Relaxed point defects in InGaO3 (P63/mmc)

Each is one defect in a periodic cell, named by the atoms that it adds and removes. Nearby atoms may have rearranged, and its site needn't be the most stable one. Unless it was free, the lattice is the bulk crystal's, which may come from another functional.

One O vacancy (Ga18In18O53), relaxed in r2SCAN:
89
Lattice="-9.9621 0 0 4.981 -8.6274 0 0 0 12.0463" pbc="T T T"
In -4.981 -8.56 0.067
In -6.583 -5.786 0.067
In -3.379 -5.786 0.067
O 0 -3.834 1.045
O -1.649 -6.719 1.063
O 1.649 -6.719 1.063
O -6.64 -3.82 1.063
O -3.322 -3.82 1.063
O -8.288 -0.964 1.063
O -4.981 -0.959 1.059
O -1.674 -0.964 1.063
O -4.981 -8.555 2.912
O -6.579 -5.788 2.912
O -3.383 -5.788 2.912
Ga -1.663 -6.717 3.004
Ga 1.663 -6.717 3.004
O 0 -5.752 3.028
Ga -6.634 -3.833 3.004
Ga -3.328 -3.833 3.004
Ga 0 -3.834 2.998
O -4.981 -2.871 3.035
O -1.661 -2.875 3.028
O 1.661 -2.875 3.028
Ga -8.297 -0.953 3.004
Ga -4.981 -0.959 3.005
Ga -1.665 -0.953 3.004
O -6.637 -0.002 3.035
O -3.325 -0.002 3.035
Ga -4.981 -6.71 3.22
O -1.696 -6.688 4.956
O 1.696 -6.688 4.956
O -6.643 -3.876 4.956
O -3.319 -3.876 4.956
O 0 -3.834 4.96
O -4.981 -0.959 4.969
O -8.339 -0.939 4.956
O -1.623 -0.939 4.956
O -4.981 -6.71 5.078
In -1.662 -8.626 6.002
In 1.662 -8.626 6.002
In 0 -5.748 5.997
In -4.981 -2.878 6.002
In -1.657 -2.878 5.997
In 1.657 -2.878 5.997
In -3.304 -5.742 6.116
In 3.304 -5.742 6.116
In 0 -0.02 6.116
O -3.297 -7.683 7.086
O 0 -7.652 7.051
O 3.297 -7.683 7.086
O -4.981 -4.766 7.086
O -1.635 -4.779 7.089
O 1.635 -4.779 7.089
O -6.656 -1.925 7.051
O -3.306 -1.925 7.051
O 0 -1.946 7.089
O -4.981 -8.624 8.996
Ga -3.31 -7.675 9.041
Ga 0 -7.669 9.024
Ga 3.31 -7.675 9.041
O -6.638 -5.753 8.996
O -3.324 -5.753 8.996
Ga -4.981 -4.78 9.041
O -4.981 -2.859 9.013
Ga -6.641 -1.917 9.024
Ga -3.321 -1.917 9.024
O -6.627 -0.009 9.013
O -3.335 -0.009 9.013
O 0 -5.751 9.064
Ga -1.663 -4.795 9.059
Ga 1.663 -4.795 9.059
O -1.66 -2.876 9.064
O 1.66 -2.876 9.064
Ga 0 -1.914 9.059
O -3.297 -7.682 10.976
O 0 -7.674 10.987
O 3.297 -7.682 10.976
O -4.981 -4.766 10.976
O -1.7 -4.816 11.014
O 1.7 -4.816 11.014
O -6.636 -1.914 10.987
O -3.326 -1.914 10.987
O 0 -1.871 11.014
In 0 -5.753 12.026
In -8.301 -2.875 12.026
In -4.981 -2.869 12.038
In -1.661 -2.875 12.026
In -6.635 -0.004 12.038
In -3.327 -0.004 12.038
